Relaxed surfaces of Zr5As3O (P63/mcm)

Miller indices refer to the conventional cell with roughly a = 7.9 Å, c = 5.5 Å. A slab's termination, or an adsorbate's site, needn't be the most stable one. Unless it was free, the lattice is the bulk crystal's, which may come from another functional.

A (11-22) slab (30 As, 10 O and 50 Zr atoms), relaxed in r2SCAN:
90
Lattice="9.7362 0 0 0 13.7043 0 0 0 25.5703" pbc="T T F"
As 0.059 0 7.581
As 9.069 4.128 7.798
As 9.069 9.576 7.798
As 3.576 4.069 7.921
As 3.576 9.635 7.921
Zr 5.034 1.66 7.965
Zr 5.034 12.044 7.965
Zr 1.441 2.321 8.087
Zr 1.441 11.384 8.087
Zr 6.346 4.439 8.18
Zr 6.346 9.265 8.18
O 6.452 0 8.343
Zr 9.2 6.852 8.432
O 1.611 6.852 8.48
Zr 3.823 6.852 8.472
As 3.054 0 8.616
Zr 8.079 1.647 8.9
Zr 8.079 12.057 8.9
As 6.506 6.852 9.427
Zr 1.673 5.14 9.884
Zr 1.673 8.564 9.884
As 6.002 2.76 10.299
As 6.002 10.944 10.299
Zr 3.224 2.302 10.373
Zr 3.224 11.402 10.373
Zr 0.834 0 10.466
Zr 8.088 4.595 10.456
Zr 8.088 9.109 10.456
Zr 5.749 0 10.556
O 8.051 0 10.598
O 3.301 6.852 10.58
As 0.433 2.703 10.66
As 0.433 11.001 10.66
Zr 4.935 5.239 11.178
As 9.584 6.852 11.188
Zr 4.935 8.465 11.178
As 3.345 0 11.983
Zr 8.158 1.657 12.264
Zr 8.158 12.048 12.264
As 2.772 4.139 12.496
As 2.772 9.566 12.496
Zr 2.41 6.852 12.644
O 0 0 12.785
Zr 4.868 2.28 12.785
Zr 0 4.529 12.785
O 4.868 6.852 12.785
Zr 0 9.175 12.785
Zr 4.868 11.425 12.785
Zr 7.326 6.852 12.926
As 6.964 4.139 13.074
As 6.964 9.566 13.074
Zr 1.578 1.657 13.306
Zr 1.578 12.048 13.306
As 6.391 0 13.587
Zr 4.801 5.239 14.392
As 0.152 6.852 14.382
Zr 4.801 8.465 14.392
As 9.303 2.703 14.91
As 9.303 11.001 14.91
O 1.685 0 14.972
Zr 3.988 0 15.015
O 6.435 6.852 14.99
Zr 8.903 0 15.104
Zr 1.648 4.595 15.115
Zr 1.648 9.109 15.115
Zr 6.513 2.302 15.197
Zr 6.513 11.402 15.197
As 3.735 2.76 15.271
As 3.735 10.944 15.271
Zr 8.063 5.14 15.687
Zr 8.063 8.564 15.687
As 3.23 6.852 16.143
Zr 1.657 1.647 16.67
Zr 1.657 12.057 16.67
As 6.682 0 16.954
Zr 0.536 6.852 17.138
Zr 5.913 6.852 17.098
O 8.126 6.852 17.091
O 3.285 0 17.227
Zr 3.39 4.439 17.391
Zr 3.39 9.265 17.391
Zr 8.295 2.321 17.483
Zr 8.295 11.384 17.483
Zr 4.702 1.66 17.605
As 6.16 4.069 17.649
As 6.16 9.635 17.649
Zr 4.702 12.044 17.605
As 0.667 4.128 17.772
As 0.667 9.576 17.772
As 9.677 0 17.989

A (10-10) slab (12 As, 4 O and 20 Zr atoms), relaxed in r2SCAN:
36
Lattice="5.6737 0 0 0 7.9122 0 0 0 27.2828" pbc="T T F"
As 4.255 1.573 7.432
As 1.418 6.339 7.432
Zr 0 3.956 7.967
Zr 2.837 3.956 7.967
Zr 1.418 0.944 8.561
Zr 4.255 6.968 8.561
O 0 0 10.225
O 2.837 0 10.225
Zr 4.255 1.914 10.211
As 1.418 3.129 10.193
As 4.255 4.783 10.193
Zr 1.418 5.998 10.211
Zr 1.418 0.955 11.872
Zr 4.255 6.957 11.872
Zr 0 3.956 12.492
Zr 2.837 3.956 12.492
As 4.255 1.568 12.937
As 1.418 6.344 12.937
As 1.418 2.388 14.345
As 4.255 5.525 14.345
Zr 0 0 14.791
Zr 2.837 0 14.791
Zr 4.255 3.001 15.41
Zr 1.418 4.911 15.41
As 4.255 0.827 17.09
Zr 1.418 2.042 17.072
O 0 3.956 17.057
O 2.837 3.956 17.057
Zr 4.255 5.87 17.072
As 1.418 7.085 17.09
Zr 4.255 3.012 18.722
Zr 1.418 4.9 18.722
Zr 0 0 19.316
Zr 2.837 0 19.316
As 1.418 2.383 19.851
As 4.255 5.529 19.851

A (21-31) slab (30 As, 10 O and 50 Zr atoms), relaxed in r2SCAN with the first 30 atoms held:
90
Lattice="9.7362 0 0 3.3976 13.4097 0 0 0 26.4355" pbc="T T F"
Zr 6.559 7.301 11.101
As 5.498 12.228 11.134
As 8.713 9.52 11.178
Zr 11.481 9.094 11.427
Zr 3.253 1.654 11.578
Zr 6.521 0.815 11.819
As 8.334 5.365 11.867
O 4.959 5.945 12.212
As 11.321 6.525 12.557
Zr 3.398 11.075 12.605
Zr 6.666 10.236 12.846
Zr 8.174 2.796 12.997
As 1.206 2.37 13.246
Zr 3.36 4.589 13.323
As 7.818 13.072 13.29
Zr 4.239 7.889 13.368
O 6.613 7.927 13.39
Zr 8.986 7.964 13.412
As 8.622 0.073 13.534
As 5.407 2.781 13.49
Zr 9.866 11.265 13.457
Zr 5.051 13.057 13.783
Zr 6.559 5.617 13.934
Zr 9.827 4.778 14.175
As 11.64 9.329 14.223
O 8.266 9.908 14.568
As 4.891 10.488 14.913
Zr 3.306 1.629 14.961
Zr 6.574 0.79 15.202
Zr 1.744 6.76 15.353
Zr 6.493 2.908 7.872
O 11.455 11.508 7.927
As 8.091 12.091 7.863
Zr 9.82 2.297 8.31
Zr 5.039 7.91 8.445
As 10.777 4.954 8.451
As 5.141 5.204 8.461
As 7.792 7.934 8.466
As 2.31 8.354 8.735
Zr 9.973 10.231 8.744
Zr 10.851 13.372 8.708
O 0.094 0.081 8.775
Zr 2.443 0.121 8.803
Zr 3.186 3.342 8.905
Zr 8.036 5.192 8.999
Zr 3.365 11.191 9.21
As 5.007 1.394 9.442
Zr 6.606 10.287 9.393
O 1.58 1.974 10.059
Zr 9.889 7.1 10.135
As 7.973 2.596 10.179
Zr 3.376 6.287 10.452
Zr 8.273 12.244 10.657
As 4.544 9.131 10.92
As 11.028 11.818 10.95
Zr 9.754 0.591 11.008
Zr 5.681 4.012 11.046
O 3.266 3.949 11.103
Zr 10.643 3.96 11.057
As 4.52 6.343 15.616
As 7.704 3.642 15.659
Zr 6.561 8.452 15.671
Zr 7.534 11.809 15.729
O 9.96 11.902 15.677
Zr 12.312 11.886 15.725
Zr 9.795 1.859 15.776
As 2.198 4.061 15.898
As 8.655 6.723 15.865
Zr 4.958 3.596 16.117
Zr 9.804 9.532 16.305
As 5.237 13.253 16.598
O 8.239 0.488 16.732
Zr 3.304 8.755 16.663
As 4.816 1.017 17.326
Zr 6.581 5.543 17.428
Zr 9.762 4.647 17.493
Zr 5.192 10.649 17.786
Zr 10.035 12.489 17.865
Zr 7.335 2.314 17.987
Zr 2.397 2.389 18.025
O 9.799 2.42 18
Zr 3.273 5.663 17.982
As 10.871 7.361 18.084
As 5.397 7.916 18.344
Zr 8.133 7.957 18.326
As 8.099 10.655 18.345
As 12.201 10.905 18.348
Zr 9.724 0.155 18.47
As 4.973 3.746 18.913
Zr 6.711 12.944 18.911

A (21-32) slab (36 As, 12 O and 60 Zr atoms), relaxed in r2SCAN:
108
Lattice="9.7362 0 0 3.1236 16.518 0 0 0 27.1983" pbc="T T F"
As 0.997 0.005 7.773
Zr 1.883 2.487 8.204
As 1.6 5.316 8.269
Zr 3.597 10.536 8.38
As 5.774 9.008 8.493
As 4.528 2.207 8.553
Zr 6.245 11.85 8.646
Zr 3.443 7.316 8.759
O 6.372 14.052 8.894
As 11.092 9.174 8.957
Zr 4.033 14.097 8.994
Zr 8.526 14.12 9.127
O 4.815 5.689 9.193
As 8.152 6.089 9.321
Zr 6.441 0.467 9.438
Zr 8.336 8.855 9.389
Zr 6.299 16.344 9.444
Zr 6.247 4.164 9.517
As 11.174 14.733 9.752
Zr 9.723 3.86 10.011
As 8.558 11.55 9.987
Zr 11.245 11.976 10.02
Zr 9.637 0.496 10.3
Zr 3.222 4.604 10.328
As 4.263 11.83 10.574
Zr 5.68 7.019 10.741
Zr 10.539 6.969 10.665
As 2.046 2.096 10.899
O 3.184 6.994 10.867
O 4.813 15.153 10.871
As 7.667 2.339 11.078
Zr 6.404 10.132 11.233
Zr 6.361 13.529 11.245
Zr 4.859 1.91 11.38
Zr 2.986 9.36 11.352
As 8.161 15.655 11.371
Zr 8.109 5.084 11.985
As 8.024 7.905 12.017
Zr 9.685 13.374 11.969
As 5.318 4.601 12.124
Zr 3.097 14.239 12.149
Zr 9.604 10.076 12.277
As 1.102 4.836 12.401
O 9.677 0.011 12.601
Zr 7.319 0.088 12.745
O 11.25 8.212 12.68
Zr 5.467 16.509 12.664
As 11.744 11.671 12.809
Zr 9.636 2.345 13.138
Zr 3.182 6.534 13.059
As 4.954 8.64 13.129
As 7.592 11.908 13.152
Zr 3.169 3.129 13.287
Zr 4.792 11.448 13.253
Zr 6.476 6.417 13.911
Zr 7.976 14.616 13.946
As 5.176 14.156 14.046
As 4.691 0.906 14.069
Zr 6.463 3.012 14.139
Zr 9.746 7.201 14.06
As 10.761 14.393 14.389
O 8.131 1.334 14.518
Zr 2.326 9.459 14.453
Zr 7.302 9.555 14.534
O 9.704 9.535 14.597
As 8.543 4.71 14.797
Zr 3.165 15.988 14.921
Zr 9.671 11.825 15.049
As 4.327 4.946 15.075
As 1.621 1.641 15.182
Zr 1.536 4.462 15.214
Zr 3.084 12.69 15.229
Zr 6.658 0.186 15.846
Zr 4.786 7.636 15.819
As 4.607 10.409 15.827
Zr 6.408 12.535 15.954
Zr 6.364 15.932 15.965
As 1.978 7.207 16.12
O 6.46 2.552 16.332
As 7.599 7.45 16.299
O 7.956 10.911 16.327
Zr 3.964 2.527 16.458
Zr 8.842 2.577 16.533
As 8.505 14.234 16.624
Zr 6.422 4.942 16.87
Zr 9.744 9.05 16.898
Zr 9.658 5.686 17.187
Zr 11.26 14.088 17.178
As 4.211 14.514 17.211
As 11.331 11.331 17.446
Zr 3.398 5.382 17.681
Zr 1.309 0.691 17.809
Zr 3.204 9.079 17.76
Zr 6.47 9.72 17.754
As 1.493 3.457 17.877
O 4.83 3.857 18.005
Zr 4.242 11.944 18.072
As 8.29 0.372 18.242
Zr 8.736 11.967 18.204
O 6.396 12.012 18.304
Zr 6.202 2.23 18.44
As 5.117 7.339 18.645
Zr 6.524 14.214 18.553
As 3.87 0.538 18.706
Zr 9.171 15.528 18.818
As 8.045 4.23 18.93
Zr 7.761 7.059 18.994
As 8.647 9.541 19.426

A (10-11) slab (36 As, 12 O and 60 Zr atoms), relaxed in r2SCAN:
108
Lattice="9.7362 0 0 3.3063 14.4591 0 0 0 28.1928" pbc="T T F"
Zr 1.729 4.194 7.846
O 3.277 5.495 7.855
Zr 8.31 11.361 7.892
As 9.372 5.942 8.008
As 6.327 13.204 8.091
Zr 7.965 3.644 8.34
Zr 4.809 10.912 8.332
As 5.87 1.847 8.486
As 2.707 9.09 8.533
As 10.108 1.906 8.729
Zr 4.845 4.493 8.845
As 6.931 9.145 8.808
Zr 11.406 11.704 8.85
Zr 3.167 1.44 8.888
Zr 9.728 8.631 8.87
Zr 2.614 6.542 9.663
Zr 9.041 13.773 9.703
Zr 7.302 6.562 9.841
Zr 4.095 13.789 9.819
O 4.921 6.452 9.927
O 11.357 13.666 9.873
As 2.785 3.81 10.428
Zr 9.757 4.356 10.423
As 9.299 11.045 10.393
Zr 6.532 11.564 10.444
Zr 8.133 1.341 10.707
Zr 4.941 8.589 10.742
As 3.787 11.257 10.842
As 7.005 4.02 10.853
Zr 4.893 2.158 11.159
As 9.879 7.025 11.168
Zr 11.403 9.397 11.165
As 6.653 14.26 11.199
O 9.72 0.033 11.948
Zr 11.441 12.702 11.934
Zr 1.592 1.767 11.97
Zr 4.937 5.475 11.966
O 6.52 7.272 11.984
Zr 8.134 8.995 11.987
As 3.149 7.467 12.538
As 6.374 0.235 12.558
Zr 1.641 5.097 12.63
Zr 8.168 12.314 12.632
As 9.298 3.235 12.996
Zr 8.136 5.838 12.994
As 6.079 10.459 13.004
Zr 4.909 13.071 12.99
Zr 6.53 2.894 13.364
Zr 3.309 10.132 13.358
As 3.745 3.378 13.451
As 10.27 10.608 13.455
O 1.643 0.739 14.087
Zr 4.014 0.729 14.1
Zr 9.017 0.742 14.076
Zr 5.814 7.97 14.093
O 8.185 7.961 14.106
Zr 10.547 7.958 14.117
As 6.082 5.322 14.742
As 12.6 12.551 14.738
Zr 3.298 5.806 14.829
Zr 9.825 13.027 14.835
Zr 1.692 2.862 15.199
As 10.265 5.465 15.197
Zr 8.225 10.088 15.203
As 7.054 12.7 15.189
Zr 8.186 3.602 15.563
As 3.453 8.465 15.635
Zr 4.966 10.845 15.561
As 6.678 1.233 15.655
O 3.308 1.428 16.209
Zr 4.891 3.225 16.227
Zr 8.235 6.933 16.223
O 9.843 8.667 16.244
Zr 5 14.164 16.205
Zr 11.429 10.457 16.259
As 9.685 1.675 17.025
Zr 4.935 6.542 17.033
As 6.481 8.899 16.993
Zr 11.467 13.762 17.028
As 2.823 4.68 17.34
As 9.346 11.902 17.351
Zr 4.886 0.111 17.451
Zr 1.694 7.358 17.486
Zr 6.601 11.595 17.748
Zr 9.807 4.344 17.77
As 7.043 4.89 17.765
As 3.835 12.114 17.799
O 4.907 2.248 18.266
O 11.513 9.493 18.319
Zr 2.526 2.138 18.351
Zr 9.039 9.37 18.374
Zr 7.213 2.158 18.53
Zr 4.093 9.386 18.49
Zr 0.1 0.069 19.322
Zr 4.982 4.207 19.348
Zr 6.66 7.26 19.305
Zr 11.463 11.455 19.343
As 6.203 14.014 19.385
As 9.455 6.793 19.464
As 3.958 6.853 19.706
As 10.427 14.069 19.66
Zr 1.863 5.056 19.853
Zr 8.324 12.247 19.861
As 6.807 9.955 20.101
As 10.192 2.758 20.185
O 6.551 3.205 20.338
Zr 8.098 4.506 20.347
Zr 4.824 11.798 20.301

A (11-21) slab (24 As, 8 O and 40 Zr atoms), relaxed in r2SCAN with the first 26 atoms held:
72
Lattice="9.7362 0 0 0.0913 9.7357 0 0 0 28.1185" pbc="T T F"
Zr 3.253 0.903 12.337
Zr 0.933 3.244 12.337
Zr 6.521 0.03 12.368
O 3.306 3.275 12.368
Zr 5.679 3.306 12.398
Zr 3.36 5.648 12.398
Zr 0.091 6.521 12.368
Zr 6.559 6.498 13.24
As 8.334 4.434 13.516
As 4.512 8.292 13.516
As 8.713 8.632 13.852
Zr 8.174 1.668 13.99
O 4.959 4.913 13.99
Zr 1.744 8.158 13.99
As 1.206 1.194 14.128
As 5.407 1.534 14.465
As 1.585 5.392 14.465
Zr 3.36 3.328 14.74
Zr 3.306 0.06 15.613
Zr 0.091 3.306 15.613
Zr 6.559 4.178 15.582
Zr 4.239 6.52 15.582
O 6.613 6.551 15.613
Zr 8.986 6.582 15.643
Zr 6.666 8.924 15.643
Zr 0.038 0.038 16.485
As 8.497 4.622 7.913
O 8.203 8.126 7.931
As 4.702 8.453 7.913
Zr 6.778 6.715 8.389
Zr 6.534 3.138 9.058
Zr 3.2 6.504 9.058
O 0.103 0.102 9.244
Zr 9.805 7.509 9.178
Zr 7.6 9.734 9.178
Zr 2.431 0.065 9.254
Zr 0.088 2.43 9.254
As 4.998 1.128 10.108
Zr 3.27 3.239 10.103
As 1.175 4.987 10.108
As 5.28 5.231 10.323
Zr 8.163 4.879 10.722
Zr 4.955 8.117 10.722
O 1.62 1.605 10.905
As 7.701 7.629 10.94
As 7.99 2.128 11.207
As 2.203 7.969 11.207
Zr 0.046 0.046 11.527
As 7.708 1.848 16.769
As 1.92 7.691 16.769
As 2.206 2.185 17.114
Zr 4.965 1.695 17.239
Zr 1.742 4.949 17.239
O 8.244 8.167 17.221
As 4.54 4.497 17.396
As 8.652 4.772 17.727
As 4.853 8.607 17.727
Zr 6.638 6.576 18.087
O 0.149 0.147 18.689
Zr 2.419 0.04 18.823
Zr 7.391 0.045 18.75
Zr 0.063 2.419 18.823
Zr 0.114 7.39 18.75
Zr 6.566 3.277 18.959
Zr 3.338 6.535 18.959
Zr 3.258 3.228 19.504
As 4.965 1.132 20.025
As 1.179 4.955 20.025
As 5.397 5.347 20.504
Zr 8.179 5.258 20.451
Zr 5.335 8.129 20.451
As 7.955 7.881 20.592

A (10-11) slab (18 As, 6 O and 30 Zr atoms), relaxed in r2SCAN with the first 18 atoms held:
54
Lattice="7.9122 0 0 3.9561 8.8962 0 0 0 27.5122" pbc="T T F"
As 5.524 4.091 11.87
Zr 3.956 1.759 11.959
As 7.091 7.992 12.323
Zr 9.965 7.992 12.323
Zr 7.912 5.328 12.688
As 1.568 2.996 12.777
O 0 0 13.416
Zr 4.908 6.722 13.375
Zr 6.961 2.174 13.457
Zr 3.956 3.568 14.144
As 10.301 5.9 14.055
Zr 1.903 0.905 14.508
As 4.777 0.905 14.508
Zr 7.912 7.137 14.873
As 6.344 4.805 14.962
O 7.912 1.809 15.601
Zr 8.864 3.983 15.642
Zr 10.917 8.531 15.56
As 5.568 0.442 7.492
Zr 8.043 7.054 7.643
As 7.173 4.385 7.879
Zr 7.85 1.657 8.279
Zr 9.939 4.675 8.296
As 5.546 8.3 8.377
Zr 4.999 3.192 9.174
O 3.939 5.283 9.191
Zr 10.946 7.529 9.196
As 2.421 2.353 9.585
Zr 3.976 0.006 9.763
Zr 5.835 6.163 10.074
As 8.712 6.279 10.206
Zr 7.931 3.528 10.493
As 6.385 1.213 10.619
Zr 1.023 0.412 11.223
Zr 2.979 4.905 11.25
O 3.976 7.099 11.29
As 5.512 7.763 16.338
Zr 3.988 5.362 16.402
Zr 6.017 2.604 16.62
As 3.149 2.691 16.714
Zr 3.991 0.058 17.111
As 9.538 6.659 17.115
O 7.901 3.605 17.613
Zr 0.938 1.377 17.77
Zr 6.932 5.766 17.762
Zr 9.854 4.438 18.642
Zr 3.935 7.296 18.646
As 6.336 0.728 18.999
Zr 3.872 1.981 19.245
As 4.633 4.682 19.267
Zr 7.007 3.374 19.538
As 6.336 8.564 19.517
O 8.067 5.277 19.724
Zr 8.715 7.288 19.654

A (0001) slab (24 As, 8 O and 40 Zr atoms), relaxed in r2SCAN:
72
Lattice="7.9122 0 0 0 13.7043 0 0 0 26.3473" pbc="T T F"
Zr 0.004 4.575 7.593
Zr 3.968 11.419 7.589
O 0.03 0.004 8.067
As 2.397 4.129 8.645
As 7.089 6.863 8.624
As 2.369 9.573 8.614
As 3.264 0.034 8.651
As 6.29 2.79 8.671
As 6.325 10.898 8.673
Zr 0.926 1.644 9.077
Zr 0.974 12.101 9.076
Zr 6.077 13.678 9.087
Zr 4.924 5.212 9.203
Zr 2.029 6.844 9.191
Zr 4.893 8.507 9.2
Zr 3.963 2.295 10.151
Zr 0.005 9.125 10.157
Zr 7.911 4.575 10.355
Zr 3.96 11.42 10.352
O 3.949 6.855 10.522
O 0.001 0.005 10.589
As 4.768 0.032 11.709
As 1.613 2.725 11.69
As 5.51 4.109 11.739
As 0.777 6.882 11.723
As 5.555 9.573 11.739
As 1.557 10.949 11.689
Zr 6.968 1.684 11.808
Zr 2.98 5.201 11.815
Zr 5.864 6.847 11.844
Zr 2.996 8.512 11.835
Zr 6.945 12.035 11.808
Zr 1.932 13.693 11.802
O 0.019 0.005 13.173
Zr 3.954 2.28 13.151
Zr 0.002 4.572 13.196
O 3.937 6.847 13.175
Zr 0.003 9.141 13.156
Zr 3.953 11.416 13.191
Zr 6.004 0.005 14.503
Zr 0.976 1.651 14.533
Zr 4.9 5.168 14.539
Zr 2.024 6.863 14.545
Zr 4.923 8.521 14.54
Zr 0.96 12.045 14.512
As 6.358 2.744 14.608
As 7.1 6.82 14.638
As 6.314 10.984 14.609
As 3.179 13.674 14.624
As 2.343 4.127 14.657
As 2.399 9.608 14.658
O 3.955 6.847 15.759
O 0.007 13.702 15.825
Zr 3.957 2.277 15.993
Zr 7.909 9.137 15.995
Zr 7.905 4.557 16.196
Zr 3.951 11.432 16.19
Zr 6.944 1.64 17.145
Zr 6.975 12.049 17.147
Zr 1.927 0.008 17.156
Zr 3.03 5.208 17.27
Zr 5.791 6.878 17.261
Zr 2.983 8.455 17.272
As 1.559 2.723 17.703
As 5.578 4.062 17.677
As 0.692 6.818 17.696
As 5.543 9.658 17.674
As 1.587 10.983 17.734
As 4.779 13.694 17.724
O 3.926 6.848 18.28
Zr 3.953 2.277 18.754
Zr 7.9 9.137 18.759

A (10-12) slab (24 As, 8 O and 40 Zr atoms), relaxed in r2SCAN:
72
Lattice="7.9122 0 0 0 14.8323 0 0 0 25.4843" pbc="T T F"
As 4.811 13.202 7.549
Zr 3.83 0.909 7.953
Zr 7.871 8.342 7.977
Zr 1.898 13.207 7.972
As 1.575 10.416 8.115
As 2.307 3.125 8.259
Zr 6.955 11.747 8.459
Zr 4.684 4.477 8.599
As 6.234 2.073 8.749
As 5.55 9.328 8.747
O 0.062 13.732 8.942
O 4.016 6.356 9.166
Zr 0.913 1.022 9.503
Zr 7.895 4.195 9.48
Zr 3.916 11.487 9.545
Zr 3.057 8.375 9.682
As 0.814 6.771 9.892
Zr 5.994 14.335 10.019
Zr 5.904 6.954 10.229
As 3.133 14.305 10.175
Zr 3.922 2.166 10.536
Zr 0.031 9.515 10.524
Zr 2.992 5.447 10.967
Zr 0.952 12.834 10.952
As 6.306 11.773 11.147
As 5.549 4.402 11.235
O 7.825 0.043 11.413
As 1.542 3.065 11.574
O 3.963 7.466 11.586
As 2.391 10.466 11.612
Zr 6.915 2.089 12.064
Zr 0.044 5.323 12.244
Zr 4.935 9.504 12.199
Zr 3.953 12.721 12.3
Zr 1.899 0.512 12.634
As 4.74 0.554 12.75
As 7.128 7.948 12.735
Zr 2.057 7.99 12.851
Zr 3.912 3.179 13.24
Zr 0.003 10.613 13.184
Zr 6.933 13.829 13.285
Zr 4.953 6.412 13.42
O 7.905 1.035 13.898
As 2.414 5.436 13.91
As 1.565 12.868 13.873
O 4.043 8.458 14.072
As 6.32 4.099 14.25
As 5.563 11.561 14.337
Zr 0.964 3.054 14.517
Zr 3.004 10.5 14.532
Zr 0.034 6.336 14.948
Zr 3.925 13.818 14.96
Zr 5.964 1.547 15.255
As 0.823 9.028 15.309
Zr 5.874 8.998 15.465
As 3.142 1.73 15.593
Zr 0.899 0.126 15.802
Zr 0.041 11.847 15.939
Zr 3.973 4.307 16.004
Zr 3.043 7.479 15.982
O 7.852 2.145 16.318
O 3.894 9.602 16.542
As 5.634 6.428 16.735
As 6.318 14.005 16.737
Zr 7.184 4.024 16.886
Zr 4.913 11.587 17.025
As 1.649 5.376 17.225
As 2.381 12.917 17.369
Zr 3.998 0.16 17.508
Zr 0.126 7.592 17.531
Zr 2.058 10.127 17.512
As 7.057 10.132 17.935

A (21-30) slab (24 As, 8 O and 40 Zr atoms), relaxed in r2SCAN:
72
Lattice="5.6737 0 0 0 20.9337 0 0 0 25.3595" pbc="T T F"
O 3.113 0.155 7.849
As 4.226 13.98 7.891
As 4.255 9.824 8.03
Zr 4.245 1.857 8.255
As 1.333 3.003 8.396
Zr 4.24 7.239 8.48
Zr 2.831 16.311 8.453
Zr 5.6 16.274 8.467
Zr 4.213 19.561 8.764
As 4.198 4.632 8.907
Zr 1.435 8.831 8.947
Zr 2.85 11.97 9.217
Zr 5.645 11.979 9.213
As 1.314 18.602 9.18
Zr 1.482 0.413 9.264
Zr 1.367 5.658 9.438
As 1.41 14.315 9.646
O 2.869 7.522 10.274
O 5.659 7.49 10.258
As 4.368 0.601 10.573
As 4.199 17.307 10.592
Zr 4.271 9.326 10.817
Zr 4.248 14.55 10.782
Zr 2.856 3.005 10.882
Zr 0.011 3.051 10.92
As 1.415 10.443 11.127
Zr 4.259 6.016 11.398
Zr 1.406 16.452 11.378
As 4.265 11.979 11.663
Zr 2.837 19.425 11.729
Zr 0.016 19.397 11.771
As 1.44 0.901 12.074
As 1.433 5.12 12.125
Zr 1.423 7.84 12.067
Zr 1.41 13.139 12.083
O 2.817 14.947 12.685
O 5.653 14.958 12.674
As 4.27 3.852 13.235
Zr 4.26 1.132 13.292
As 4.277 8.071 13.285
Zr 4.247 16.766 13.276
Zr 0 10.48 13.631
Zr 2.853 10.508 13.589
As 1.428 17.926 13.697
Zr 1.422 2.956 13.962
Zr 4.243 13.453 13.981
As 4.252 19.462 14.232
Zr 2.847 5.921 14.44
Zr 0.019 5.967 14.478
Zr 1.434 20.58 14.542
Zr 1.411 15.355 14.577
As 1.532 8.371 14.787
As 1.362 12.598 14.767
O 0.032 1.45 15.085
O 2.822 1.481 15.101
As 4.247 15.59 15.714
Zr 4.204 3.314 15.922
Zr 4.318 8.559 16.096
Zr 0.014 17.936 16.142
Zr 2.808 17.927 16.147
As 4.151 11.304 16.179
Zr 4.272 0.141 16.412
As 1.361 4.339 16.453
Zr 1.376 10.344 16.596
Zr 1.403 1.732 16.879
Zr 2.763 13.631 16.893
Zr 5.668 13.594 16.906
As 4.17 5.968 16.963
Zr 1.408 7.114 17.105
As 1.418 20.081 17.329
O 0.276 8.817 17.51
As 1.389 15.925 17.469

A (20-21) slab (24 As, 8 O and 40 Zr atoms), relaxed in r2SCAN with the first 27 atoms held:
72
Lattice="7.9122 0 0 3.9561 13.2557 0 0 0 26.6066" pbc="T T F"
Zr 6.961 0.362 11.111
As 3.135 3.643 11.166
Zr 6.009 3.643 11.166
Zr 6.961 6.923 11.222
Zr 3.956 8.466 11.41
As 6.344 9.903 11.774
O 7.912 4.857 11.899
As 5.524 13.066 12.024
Zr 3.956 1.248 12.388
Zr 0.952 2.791 12.577
Zr 1.903 6.071 12.632
As 4.777 6.071 12.632
Zr 8.864 9.351 12.688
Zr 3.956 10.894 12.877
As 9.48 12.331 13.241
O 7.912 7.285 13.366
As 6.344 2.239 13.49
Zr 3.956 3.676 13.854
Zr 6.961 5.219 14.043
As 3.135 8.499 14.099
Zr 6.009 8.499 14.099
Zr 6.961 11.78 14.154
Zr 7.912 0.067 14.343
As 2.388 1.504 14.707
O 7.912 9.714 14.832
As 1.568 4.667 14.957
Zr 3.956 6.105 15.321
As 2.399 5.828 7.602
O 3.563 10.79 7.808
Zr 7.899 6.927 8.132
As 7.146 12.113 8.219
Zr 3.774 3.573 8.429
Zr 2.923 8.922 8.359
Zr 9.931 12.084 8.425
As 6.319 4.752 8.539
Zr 7.092 2.159 8.616
As 5.544 8.282 9.011
O 7.931 0.082 9.106
Zr 7.916 9.681 9.398
Zr 4.884 11.232 9.541
As 4.787 1.275 9.582
Zr 1.956 1.166 9.707
Zr 8.895 4.572 9.783
Zr 4.055 6.035 9.874
As 9.471 7.497 10.333
O 7.945 2.402 10.576
As 10.263 10.656 10.633
Zr 7.895 12.089 10.939
Zr 8.912 7.537 15.5
Zr 9.843 10.864 15.538
Zr 4.953 0.97 15.57
As 4.775 10.903 15.622
Zr 7.899 2.477 15.801
O 7.901 12.17 16.141
As 5.538 3.966 16.177
As 6.388 7.078 16.394
Zr 3.875 8.5 16.887
Zr 6.972 9.975 16.939
Zr 2.029 0.116 17.016
Zr 2.998 3.279 17.072
As 7.113 0.03 17.151
Zr 7.92 4.866 17.347
O 4.009 1.288 17.595
As 2.44 6.158 17.796
Zr 8.757 12.41 18.088
As 9.544 9.823 18.201
Zr 5.952 2.418 18.288
Zr 5.058 5.696 18.331
Zr 4.178 10.973 18.331
As 0.821 2.429 18.503
Zr 8.001 7.629 18.578
As 5.579 8.737 19.128
